Relaxed crystal structures

KV4S8 (R3m), relaxed in r2SCAN:
{"group": "R3m", "cell": {"a": 6.682, "c": 23.904}, "sites": [["K", "3a", 0, 0, 0.1667], ["V", "3a", 0, 0, 0.0067], ["V", "9b", 0.4857, 0.5143, -0.0004], ["S", "3a", 0, 0, 0.3974], ["S", "9b", 0.4979, 0.5021, 0.391], ["S", "3a", 0, 0, 0.6159], ["S", "9b", 0.4977, 0.5023, 0.608]]}

KV3S6 (P-62m), relaxed in r2SCAN:
{"group": "P-62m", "cell": {"a": 5.582, "c": 8.129}, "sites": [["K", "1a", 0, 0, 0], ["V", "3g", 0.3288, 0, 0.5], ["S", "6i", 0.6627, 0, 0.3204]]}

TlV4S8 (R3m), relaxed in r2SCAN:
{"group": "R3m", "cell": {"a": 6.694, "c": 23.462}, "sites": [["Tl", "3a", 0, 0, 0.1667], ["V", "3a", 0, 0, 0.0093], ["V", "9b", 0.4847, 0.5153, 0.0024], ["S", "3a", 0, 0, 0.4016], ["S", "9b", 0.4983, 0.5017, 0.3947], ["S", "3a", 0, 0, 0.6189], ["S", "9b", 0.4983, 0.5017, 0.6096]]}

TlV3S6 (Cm), relaxed in r2SCAN:
{"group": "Cm", "cell": {"a": 5.743, "b": 10.228, "c": 8.035, "beta": 106.01}, "sites": [["Tl", "2a", 0.1667, 0, 0.5], ["V", "2a", 0.0793, 0, -0.0005], ["V", "4b", 0.5668, 0.1482, -0.0004], ["S", "2a", 0.4779, 0, 0.1942], ["S", "4b", 0.4687, 0.3286, 0.1708], ["S", "2a", 0.6634, 0, 0.8091], ["S", "4b", 0.6659, 0.3288, 0.8261]]}

TlV5S10 (Cm), relaxed in r2SCAN:
{"group": "Cm", "cell": {"a": 5.785, "b": 16.585, "c": 8.428, "beta": 114.62}, "sites": [["Tl", "2a", 0.16, 0, 0.5], ["V", "2a", 0.1247, 0, 0.0008], ["V", "4b", 0.5783, 0.0964, 0.0098], ["V", "4b", 0.1157, 0.2122, 0.018], ["S", "2a", 0.5484, 0, 0.2051], ["S", "4b", 0.554, 0.1985, 0.2035], ["S", "4b", 0.5347, 0.3987, 0.1735], ["S", "2a", 0.6665, 0, 0.8344], ["S", "4b", 0.6641, 0.1989, 0.8306], ["S", "4b", 0.6551, 0.3972, 0.8206]]}

TlV4Se4S4 (Cm), relaxed in r2SCAN:
{"group": "Cm", "cell": {"a": 11.845, "b": 6.808, "c": 8.447, "beta": 110.77}, "sites": [["Tl", "2a", 0.072, 0, 0.485], ["V", "2a", -0.058, 0, -0.0006], ["V", "2a", 0.4735, 0, -0.019], ["V", "4b", 0.2121, 0.2746, -0.0098], ["Se", "2a", 0.1665, 0, 0.1683], ["Se", "2a", 0.68, 0, 0.1991], ["Se", "4b", -0.0047, 0.2443, 0.7943], ["S", "4b", 0.4199, 0.2454, 0.1614], ["S", "2a", 0.7437, 0, 0.8011], ["S", "2a", 0.2592, 0, 0.8412]]}

TlV4Se6S2 (Cm), relaxed in r2SCAN:
{"group": "Cm", "cell": {"a": 12.009, "b": 6.832, "c": 8.179, "beta": 105.96}, "sites": [["Tl", "2a", 0.085, 0, 0.49], ["V", "2a", -0.0704, 0, 0.0003], ["V", "2a", 0.4578, 0, -0.0166], ["V", "4b", 0.1919, 0.2683, -0.0079], ["S", "2a", 0.132, 0, 0.1434], ["Se", "2a", 0.6489, 0, 0.1995], ["Se", "4b", -0.0103, 0.2461, 0.795], ["Se", "4b", 0.3951, 0.2445, 0.1871], ["Se", "2a", 0.7367, 0, 0.7855], ["S", "2a", 0.2549, 0, 0.8448]]}

TlV4Se5S3 (Cm), relaxed in r2SCAN:
{"group": "Cm", "cell": {"a": 11.931, "b": 6.864, "c": 8.115, "beta": 105.05}, "sites": [["Tl", "2a", 0.08, 0, 0.505], ["V", "2a", -0.052, 0, -0.0122], ["V", "2a", 0.4781, 0, -0.0327], ["V", "4b", 0.2153, 0.2727, -0.0181], ["Se", "2a", 0.1595, 0, 0.1604], ["Se", "2a", 0.6678, 0, 0.1891], ["S", "4b", 0.0186, 0.2443, 0.8137], ["Se", "4b", 0.4148, 0.245, 0.1784], ["Se", "2a", 0.7588, 0, 0.77], ["S", "2a", 0.2759, 0, 0.832]]}

TlV8Se14S2 (Pm), relaxed in r2SCAN:
{"group": "Pm", "cell": {"a": 11.936, "b": 6.831, "c": 8.143, "beta": 106.6}, "sites": [["Tl", "1a", 0.083, 0, 0.4896], ["V", "1a", 0.9306, 0, -0.0019], ["V", "1b", 0.4406, 0.5, 0.0008], ["V", "1a", 0.4569, 0, 0.9911], ["V", "1b", 0.9571, 0.5, 0.9802], ["V", "2c", 0.1925, 0.2684, 0.9916], ["V", "2c", 0.6841, 0.2324, 0.9897], ["S", "1a", 0.1339, 0, 0.1448], ["Se", "1b", 0.6455, 0.5, 0.182], ["S", "1a", 0.2531, 0, 0.8424], ["Se", "1b", 0.7421, 0.5, 0.8142], ["Se", "1a", 0.6505, 0, 0.2038], ["Se", "1b", 0.1505, 0.5, 0.2], ["Se", "2c", 0.9875, 0.2461, 0.7901], ["Se", "2c", 0.4859, 0.2522, 0.7921], ["Se", "2c", 0.3969, 0.2474, 0.1882], ["Se", "2c", 0.8944, 0.2561, 0.1811], ["Se", "1a", 0.7344, 0, 0.7866], ["Se", "1b", 0.2373, 0.5, 0.7869]]}

TlV8Se14S2 (Pm), relaxed in r2SCAN:
{"group": "Pm", "cell": {"a": 11.922, "b": 6.842, "c": 8.363, "beta": 108.46}, "sites": [["Tl", "1a", 0.0728, 0, 0.5041], ["V", "1a", 0.9267, 0, -0.0001], ["V", "1b", 0.4453, 0.5, -0.002], ["V", "1a", 0.4592, 0, 0.9908], ["V", "1b", 0.9538, 0.5, 0.9804], ["V", "2c", 0.1955, 0.2725, 0.9917], ["V", "2c", 0.687, 0.2372, 0.989], ["Se", "1a", 0.145, 0, 0.1672], ["Se", "1b", 0.6513, 0.5, 0.1822], ["S", "1a", 0.2505, 0, 0.8477], ["S", "1b", 0.7452, 0.5, 0.8419], ["Se", "1a", 0.6576, 0, 0.1981], ["Se", "1b", 0.1558, 0.5, 0.1958], ["Se", "2c", 0.9844, 0.2443, 0.7989], ["Se", "2c", 0.4835, 0.2523, 0.7936], ["Se", "2c", 0.4041, 0.2486, 0.1831], ["Se", "2c", 0.9004, 0.2555, 0.1829], ["Se", "1a", 0.73, 0, 0.7891], ["Se", "1b", 0.2339, 0.5, 0.7883]]}

TlV8Se14S2 (Pmm2), relaxed in r2SCAN:
{"group": "Pmm2", "cell": {"a": 6.682, "b": 8.278, "c": 11.608}, "sites": [["Tl", "1a", 0, 0, 0.0286], ["V", "1b", 0, 0.5, 0.3307], ["V", "1b", 0, 0.5, 0.8332], ["V", "1d", 0.5, 0.5, 0.333], ["V", "1d", 0.5, 0.5, 0.8335], ["V", "2f", 0.25, 0.5, 0.5821], ["V", "2f", 0.2457, 0.5, 0.0873], ["S", "2g", 0, 0.3254, 0.1686], ["Se", "2g", 0, 0.3098, 0.6663], ["Se", "2h", 0.5, 0.3083, 0.1667], ["Se", "2h", 0.5, 0.3094, 0.6657], ["Se", "4i", 0.249, 0.309, 0.4157], ["Se", "4i", 0.2484, 0.3108, 0.9173]]}

TlV8Se14S2 (P2/m), relaxed in r2SCAN:
{"group": "P2/m", "cell": {"a": 11.998, "b": 6.807, "c": 9.24, "beta": 122.16}, "sites": [["Tl", "1c", 0, 0, 0.5], ["V", "2i", 0, 0.2686, 0], ["V", "2j", 0.5, 0.2419, 0], ["V", "2m", 0.7411, 0, 0.0078], ["V", "2n", 0.2357, 0.5, 0.0136], ["S", "2m", 0.9746, 0, 0.1523], ["Se", "2n", 0.4857, 0.5, 0.1849], ["Se", "2m", 0.5007, 0, 0.2033], ["Se", "2n", 0.0026, 0.5, 0.208], ["Se", "4o", 0.2463, 0.2446, 0.2009], ["Se", "4o", 0.746, 0.2578, 0.1922]]}
